Relaxed structures: amorphous B38N38H24 at 3.210 g/cm³

A learned potential made each cell by melting and quenching, and DFT then relaxed it at 0 K.

A cell of the glass, at a fixed density (B47H30N47), relaxed in r2SCAN+rVV10:
124
Lattice="8.5225 0 0 0 8.5225 0 0 0 8.5225" pbc="T T T"
B 7.618 5.54 0.024
B 0.574 2.519 0.117
N 4.548 0.844 0.176
N 1.197 3.916 0.165
H 7.972 2.761 0.323
B 7.478 7.982 0.262
H 7.692 1.364 0.526
B 5.402 6.543 0.475
B 2.631 4.093 0.618
H 3.302 6.357 0.747
H 1.13 7.616 0.767
B 1.849 0.239 0.858
N 3.185 2.753 1.047
N 5.321 4.981 0.964
N 1.023 1.42 1.115
H 7.36 3.913 1.077
H 2.32 2.163 1.205
N 5.747 2.497 1.218
N 8.442 5.602 1.243
B 4.304 0.132 1.507
B 6.316 3.867 1.491
B 0.893 4.539 1.484
H 4.519 4.931 1.578
N 5.185 7.473 1.62
N 7.78 7.938 1.717
N 2.286 5.023 1.758
H 6.149 7.814 1.768
N 2.823 8.124 1.791
H 6.282 1.912 1.861
B 0.007 6.76 1.952
B 4.257 2.521 2.073
H 8.054 3.473 2.215
B 2.539 6.562 2.205
B 0.691 1.891 2.455
N 0.514 3.439 2.502
N 4.332 1.126 2.621
B 5.051 6.62 2.82
N 1.131 6.795 2.941
H 2.534 2.362 2.96
N 6.387 3.782 3.008
B 2.983 4.712 3.031
B 7.459 0.068 3.05
B 2.992 0.422 3.058
N 3.689 6.033 3.062
N 7.89 1.513 3.18
N 3.867 3.516 3.159
H 5.374 3.88 3.236
N 6.341 6.117 3.221
N 1.993 1.552 3.281
H 1.164 7.745 3.284
B 6.66 2.414 3.544
B 6.909 4.962 3.593
H 6.833 6.905 3.601
B 5.433 1.342 3.686
H 5.07 7.572 3.659
H 8.074 7.861 3.776
B 0.63 3.826 3.933
N 6.161 0.107 3.953
N 1.867 4.75 4.087
B 0.837 5.906 4.141
B 4.085 6.933 4.156
N 3.166 8.057 4.206
N 8.171 4.938 4.306
H 0.58 0.456 4.427
B 3.909 3.142 4.526
H 3.832 1.195 4.552
B 8.399 1.393 4.59
B 1.887 1.934 4.698
N 4.523 1.868 4.841
H 6.658 2.724 4.781
N 0.63 2.644 4.885
H 2.669 2.776 4.915
H 5.876 4.549 4.923
H 0.899 7.729 4.931
B 6.781 8.441 5.197
H 7.958 4.767 5.311
H 6.594 6.437 5.28
B 2.429 4.761 5.393
N 4.645 6.384 5.386
N 0.858 6.814 5.379
B 3.103 8.432 5.52
N 3.793 4.151 5.575
H 1.21 0.364 5.705
N 2.069 0.879 5.743
B 5.066 4.983 5.701
H 2.948 5.927 5.652
N 7.523 1.024 5.804
N 6.947 7.192 5.844
B 6.889 2.346 6.113
B 2.049 6.551 6.18
B 4.537 1.6 6.284
B 0.535 3.072 6.313
H 2.74 7.493 6.283
N 4.325 0.119 6.378
B 4.898 7.256 6.414
N 1.644 4.127 6.466
B 8.256 6.874 6.474
N 7.67 3.415 6.554
B 3.074 3.722 6.85
N 5.704 2.165 6.945
H 5.524 3.202 6.979
N 5.69 4.766 7.032
B 2.104 1.354 7.122
N 3.304 2.264 7.11
B 8.174 0.839 7.183
N 8.28 5.58 7.157
N 0.758 1.914 7.304
B 7.143 4.54 7.329
H 6.548 6.798 7.456
N 0.079 7.953 7.492
B 1.052 4.975 7.551
N 1.902 6.295 7.628
N 4.463 6.96 7.826
B 3.91 8.39 7.815
N 2.416 0.161 7.988
N 3.466 4.621 7.999
B 3.278 6.085 8.141
B 1.368 7.615 8.056
B 4.891 4.478 8.163
H 4.72 3.14 8.346
N 7.122 0.853 8.363
B 5.85 1.601 8.421
B 3.874 2.197 8.442
N 6.722 6.762 8.45

A cell of the glass, at a fixed density (B45H28N45), relaxed in r2SCAN+rVV10:
118
Lattice="8.3981 0 0 0 8.3981 0 0 0 8.3981" pbc="T T T"
H 2.091 3.153 0.099
B 4.139 4.512 0.134
B 3.679 1.915 0.183
N 0.563 4.364 0.23
H 0.985 6.535 0.267
N 6.644 3.705 0.364
B 6.993 2.217 0.603
N 4.36 3.072 0.719
B 5.15 0.312 0.796
N 5.125 5.473 0.83
B 2.805 8.28 0.788
N 2.485 1.319 0.854
H 0.859 7.915 0.933
H 7.576 8.327 0.945
N 8.272 2.108 1.265
B 0.629 3.299 1.32
H 7.145 6.509 1.42
H 1.854 6.58 1.402
N 5.88 1.465 1.531
B 6.249 4.626 1.485
B 0.272 5.005 1.5
N 1.681 7.584 1.454
N 4.103 7.919 1.511
B 4.243 6.337 1.763
N 7.384 5.637 1.873
H 3.151 5.879 1.937
B 4.929 2.511 2.004
H 1.244 5.405 1.997
N 7.585 8.382 1.991
H 2.392 3.95 2.073
H 8.311 4.016 2.137
B 2.307 1.83 2.253
B 8.351 1.26 2.434
N 1.736 3.231 2.36
H 8.051 7.581 2.356
B 6.436 0.752 2.693
N 5.806 3.637 2.701
B 3.996 0.17 2.847
N 3.745 1.697 2.768
H 3.762 4.115 2.854
B 1.606 7.897 2.922
N 1.293 0.968 3.01
N 4.928 6.018 3.005
H 3.17 6.784 3.151
B 4.867 4.631 3.281
B 7.859 5.817 3.33
N 5.325 0.005 3.482
B 5.658 7.022 3.46
N 2.96 7.713 3.527
N 7.306 1.617 3.602
H 1.546 5.981 3.59
N 0.786 6.734 3.57
H 3.733 1.953 3.729
B 6.892 3.115 3.728
H 7.468 7.713 3.81
B 1.126 3.76 3.875
N 6.965 6.855 3.904
N 7.957 4.419 3.966
B 3.487 4.139 4.158
N 2.222 4.807 4.167
H 5.228 1.617 4.314
B 1.385 1.31 4.495
H 4.67 4.637 4.479
H 2.487 1.047 4.794
N 1.023 2.69 4.799
H 4.147 6.563 4.837
H 2.892 2.274 4.936
B 3.319 7.37 4.95
B 5.203 0.463 5.009
B 7.556 0.858 4.994
B 0.812 7.224 5.02
N 3.667 2.977 5.053
N 6.265 3.116 5.123
N 0.505 0.298 5.19
B 5.03 2.361 5.221
B 7.053 4.371 5.302
B 6.79 6.82 5.351
N 6.082 5.474 5.504
N 3.96 0.109 5.618
B 2.338 5.256 5.558
H 3.7 5.226 5.691
N 2.144 6.776 5.678
N 6.45 8.38 5.698
H 7.802 1.762 5.795
H 8.388 5.562 5.756
N 8.169 6.548 5.815
H 5.044 1.795 6.223
B 0.895 3.09 6.207
B 7.074 2.582 6.332
B 4.896 5.207 6.284
B 3.354 3.288 6.533
N 7.877 3.836 6.5
H 4.831 7.253 6.508
N 2.009 4.172 6.556
B 0.747 0.473 6.782
B 3.376 0.565 6.779
H 6.677 5.595 6.847
B 1.82 7.516 6.999
N 0.858 1.917 7.127
N 4.625 3.999 7.116
N 4.735 6.408 7.066
N 3.23 1.945 7.183
B 6.665 0.305 7.337
B 8.121 6.821 7.296
N 6.459 1.886 7.533
N 8.038 8.264 7.598
N 1.063 6.396 7.69
B 1.67 4.981 7.807
N 7.085 5.846 7.768
B 3.502 6.521 7.759
N 3.041 7.88 7.781
B 7.661 4.4 7.895
B 5.507 3.116 7.99
B 1.878 2.089 8.077
B 5.775 6.457 8.209
N 5.891 7.919 8.334
H 4.535 1.054 8.397
N 2.964 5.367 8.375

A cell of the glass, at a fixed density (B46H30N46), relaxed in r2SCAN+rVV10:
122
Lattice="8.4632 0 0 0 8.4632 0 0 0 8.4632" pbc="T T T"
N 6.007 7.683 0.144
N 5.816 3.845 0.332
H 7.034 5.643 0.338
H 5.364 1.379 0.445
N 1.618 5.042 0.494
N 0.699 0.65 0.581
B 1.19 3.458 0.58
B 7.981 1.599 0.713
B 3.172 5.15 0.685
B 5.084 6.555 0.674
B 2.574 7.488 0.896
N 8.271 3.167 0.96
B 0.259 7.714 1.001
N 3.638 6.521 1.079
N 2.962 0.341 1.319
B 3.538 2.856 1.279
B 1.744 1.149 1.564
N 2.046 2.682 1.576
B 6.486 8.372 1.592
N 3.909 4.272 1.728
B 5.43 4.362 1.654
B 7.211 6.026 1.695
N 1.371 7.042 1.74
B 4.181 0.591 1.845
B 1.146 5.557 1.82
N 5.782 5.827 1.842
N 7.104 1.282 1.937
N 4.546 1.941 1.872
N 7.563 7.452 1.899
H 3.641 6.538 2.093
B 7.841 3.766 2.222
N 8.199 5.189 2.179
B 5.915 2.144 2.403
N 5.242 8.136 2.427
N 6.326 3.586 2.588
N 1.085 0.738 2.922
B 1.668 3.269 2.911
N 1.953 4.838 2.948
H 7.872 7.471 2.864
B 8.198 1.445 3.126
B 3.558 4.768 3.13
B 5.459 6.617 3.07
B 1.491 7.723 3.094
N 0.143 2.989 3.23
H 2.628 7.686 3.264
H 5.756 1.589 3.479
H 3.443 2.433 3.527
H 1.661 1.292 3.598
N 4.14 6.201 3.632
B 5.223 0.317 3.713
H 7.364 6.08 3.807
H 3.076 0.535 3.918
N 2.532 2.647 3.89
B 5.931 3.967 3.918
B 1.183 5.533 3.997
N 4.552 3.995 4.178
N 6.509 6.494 4.152
N 0.815 6.911 4.16
H 7.873 8.31 4.162
N 3.908 0.265 4.419
N 7.669 0.82 4.401
H 0.162 4.922 4.436
H 4.608 5.678 4.386
B 8.359 3.668 4.489
H 4.955 2.327 4.65
H 2.025 5.043 4.731
B 3.972 7.232 4.714
B 6.231 0.608 4.862
N 6.948 3.854 4.967
H 0.679 2.092 5.162
B 2.37 2.968 5.278
H 4.958 7.167 5.341
H 2.206 7.484 5.343
N 5.385 1.745 5.386
N 0.847 3.062 5.431
B 4.424 4.324 5.649
N 2.934 6.853 5.647
B 6.689 6.95 5.559
B 0.587 7.169 5.605
H 2.103 1.043 5.711
H 7.911 6.759 5.682
B 4.079 0.996 5.769
B 2.315 5.502 5.772
H 4.627 5.476 5.763
B 7.918 0.721 5.95
B 6.361 2.687 5.899
N 2.807 1.748 6.025
N 2.991 4.18 6.101
N 6.575 8.327 6.144
N 0.727 0.063 6.279
H 0.38 5.178 6.288
B 6.67 4.569 6.404
N 1.077 5.879 6.438
N 7.594 2.018 6.552
N 5.443 3.67 6.581
N 6.433 6.018 6.711
B 0.244 3.048 6.775
H 5.414 6.099 6.796
N 4.197 0.037 6.961
B 3.376 7.246 7.014
N 7.811 4.168 7.276
H 4.026 6.338 7.337
B 5.642 0.111 7.389
B 2.417 1.785 7.491
B 2.753 3.703 7.459
H 8.454 7.738 7.454
B 1.494 0.353 7.688
H 3.761 0.538 7.744
N 1.44 2.977 7.662
B 5.035 2.901 7.831
H 8.249 4.924 7.76
N 5.652 1.513 7.945
B 7.074 1.849 7.926
B 1.212 6.246 7.881
N 2.182 7.434 7.915
H 3.589 4.904 8.034
B 6.971 6.597 8.058
N 3.585 2.744 8.163
N 8.379 6.994 8.161
H 5.639 4.713 8.3
H 5.075 5.788 8.273
B 7.198 3.375 8.431

A cell of the glass, at a fixed density (B45H28N45), relaxed in r2SCAN+rVV10:
118
Lattice="8.3981 0 0 0 8.3981 0 0 0 8.3981" pbc="T T T"
N 2.166 5.439 0.04
B 0.7 5.445 0.109
N 0.743 0.573 0.162
N 4.642 6.275 0.227
N 8.194 6.528 0.167
N 2.905 7.946 0.183
B 7.715 0.682 0.346
B 0.156 2.965 0.279
H 2.117 2.066 0.447
H 0.291 7.398 0.368
N 3.974 3.78 0.5
B 5.702 7.369 0.488
B 2.535 4.033 0.587
B 3.196 6.576 0.63
B 1.71 0.08 0.94
N 6.411 4.952 0.909
B 4.175 2.254 0.963
B 4.897 4.994 1.063
N 5.157 0.012 1.278
B 7.151 6.279 1.259
N 5.756 2.395 1.38
B 3.766 8.386 1.421
H 5.684 3.37 1.613
N 3.306 1.359 1.826
N 8.13 3.123 1.799
H 1.259 6.329 1.803
N 7.398 0.601 1.891
B 6.329 7.949 1.915
B 7.305 4.427 2.013
N 2.241 4.034 2.092
N 3.262 7.019 2.107
B 7.028 2.036 2.271
H 1.906 4.992 2.254
H 1.315 2.044 2.366
N 4.538 5.05 2.44
N 7.897 5.662 2.376
N 1.43 8.377 2.438
H 3.935 6.37 2.538
B 1.049 3.241 2.576
B 1.867 6.918 2.61
H 5.992 7.072 2.694
B 2.239 1.263 2.767
H 4.481 2.143 2.789
H 6.368 4.196 2.941
B 0.027 0.24 2.957
B 3.619 4.091 3.031
H 5.136 5.496 3.136
H 4.956 0.625 3.287
N 4.453 2.89 3.446
H 3.461 8.009 3.52
H 0.14 1.18 3.616
B 8.26 6.157 3.674
N 6.888 2.444 3.818
B 5.729 3.421 3.824
B 6.326 7.516 3.81
N 7.807 7.593 3.899
N 0.947 3.604 3.998
N 1.462 6.233 3.958
N 5.496 0.374 4.107
H 3.498 2.166 4.149
N 2.525 1.657 4.183
H 3.607 5.623 4.348
N 3.243 4.668 4.385
B 1.774 4.794 4.543
N 3.394 7.853 4.508
B 7.919 3.545 4.564
N 7.63 5.141 4.632
N 5.543 6.543 4.564
B 6.246 1.447 4.665
B 1.415 2.406 4.724
H 0.586 1.677 4.893
H 1.395 8.272 4.897
B 2.19 7.111 4.971
B 2.478 0.524 5.082
N 5.52 4.162 5.097
B 4.734 7.675 5.088
B 6.251 5.484 5.258
B 7.812 7.986 5.42
B 4.076 4.192 5.538
H 6.664 8.004 5.647
H 6.072 3.689 5.826
B 0.101 5.524 5.755
H 1.581 2.715 5.968
N 7.919 3.137 5.951
N 1.435 4.815 6.026
N 6.157 1.517 6.067
H 4.279 2.122 6.132
N 8.374 0.686 6.189
N 8.28 6.841 6.18
N 2.52 6.859 6.334
N 3.723 2.924 6.391
B 7.628 1.841 6.535
H 5.891 2.471 6.497
H 7.814 4.994 6.513
N 2.462 0.861 6.564
B 0.242 4.116 6.649
H 0.777 7.178 6.576
N 4.668 7.815 6.621
N 3.969 5.086 6.729
B 2.414 2.331 6.823
B 2.493 5.542 6.86
N 6.319 5.776 6.906
B 5.751 0.42 7.033
B 1.044 0.422 7.101
B 3.187 8.023 7.073
B 4.887 6.21 7.152
B 7.345 6.843 7.314
H 1.277 7.72 7.295
N 5.822 3.475 7.51
B 4.396 3.801 7.483
H 5.443 1.294 7.945
B 6.686 4.594 7.897
N 6.717 8.071 7.884
N 7.545 2.009 8.09
N 8.309 4.288 8.074
H 4.03 1.715 8.325
N 1.776 2.839 8.271
B 6.168 2.362 8.355

A cell of the glass, at a fixed density (B45H28N45), relaxed in r2SCAN+rVV10:
118
Lattice="8.3981 0 0 0 8.3981 0 0 0 8.3981" pbc="T T T"
H 6.266 0.535 0.002
H 8.26 6.377 0.139
N 7.738 3.643 0.181
B 3.164 3.954 0.155
N 5.411 5.947 0.299
N 2.311 1.144 0.439
B 2.835 6.19 0.417
B 1.857 8.149 0.423
N 1.78 3.542 0.532
N 3.368 7.513 0.497
H 4.625 6.403 0.713
B 6.416 7.05 0.779
N 8.38 1.386 0.919
N 5.755 2.17 0.932
H 3.809 1.952 1.099
B 1.465 2.13 1.133
B 7.291 2.471 1.093
H 2.981 1.015 1.211
H 5.642 1.187 1.215
H 6.193 4.139 1.223
B 8.046 4.832 1.176
N 4.046 4.08 1.344
B 5.321 4.848 1.309
N 2.077 5.794 1.438
B 1.331 4.558 1.492
N 7.396 6.213 1.597
B 4.376 2.676 1.715
H 8.198 6.815 1.745
N 1.243 7.914 1.735
N 5.62 7.905 1.739
B 4.187 7.869 1.794
B 0.235 0.423 1.968
H 3.485 4.485 2.078
B 1.588 6.718 2.371
N 3.485 0.27 2.627
N 7.41 2.814 2.575
H 3.619 6.594 2.606
B 8.215 4.09 2.663
N 5.403 5.398 2.707
B 6.431 0.103 2.819
H 2.501 0.19 2.789
H 8.161 2.184 2.795
B 1.986 2.466 2.796
N 1.378 3.886 2.8
B 6.726 5.99 2.905
N 7.84 0.287 3.088
N 3.679 2.504 3.052
H 5.471 4.475 3.079
B 4.253 6.041 3.434
B 4.143 1.145 3.497
N 5.66 1.094 3.549
H 6.564 7.016 3.474
N 7.647 5.067 3.651
N 1.402 6.232 3.659
B 6.537 2.345 3.774
B 1.883 4.815 3.786
B 4.037 3.494 4.033
N 3.424 4.873 3.993
N 1.596 1.742 4.092
B 0.082 6.128 4.242
B 0.189 0.953 4.276
H 6.039 4.272 4.345
H 7.805 7.028 4.347
N 5.575 3.392 4.361
H 7.299 4.66 4.494
N 4.819 7.031 4.47
H 0.981 7.691 4.554
B 5.369 0.244 4.752
N 7.626 2.078 4.769
H 5.649 6.585 4.85
N 3.877 0.604 5.011
B 0.811 2.666 5.009
N 1.328 4.09 5.016
H 2.162 6.749 4.992
B 2.838 1.629 5.25
N 0.6 8.309 5.261
N 3.554 3.038 5.38
H 7.484 3.397 5.431
H 4.692 5.359 5.403
H 0.254 5.976 5.441
B 2.728 4.338 5.465
B 3.88 7.518 5.554
H 8.138 7.865 5.573
N 6.329 0.271 5.781
B 5.078 3.377 5.814
B 0.467 4.814 5.908
N 2.531 6.982 5.941
B 7.024 1.531 6.076
N 7.575 4.191 6.076
N 5.145 4.901 6.18
B 1.608 8.245 6.38
N 2.19 1.228 6.493
B 0.931 2.151 6.548
B 6.609 5.222 6.471
H 4.696 0.905 6.582
B 2.434 5.528 6.633
N 7.198 6.482 6.635
N 5.953 2.651 6.796
H 3.594 3.263 6.833
N 4.753 7.156 6.846
B 6.334 7.635 6.804
N 8.099 1.502 6.994
H 1.316 3.085 7.12
N 0.995 5.3 7.174
B 6.951 3.67 7.347
B 4.66 5.744 7.362
B 0.145 6.539 7.486
N 4.422 0.907 7.57
B 3.024 1.572 7.645
H 6.336 4.664 7.678
N 0.938 7.866 7.651
N 3.721 2.913 7.76
N 3.304 5.319 7.815
B 4.219 7.971 7.838
B 5.089 2.23 7.94
B 8.188 0.542 8.01
N 6.834 8.145 8.162
B 0.68 4.253 8.276
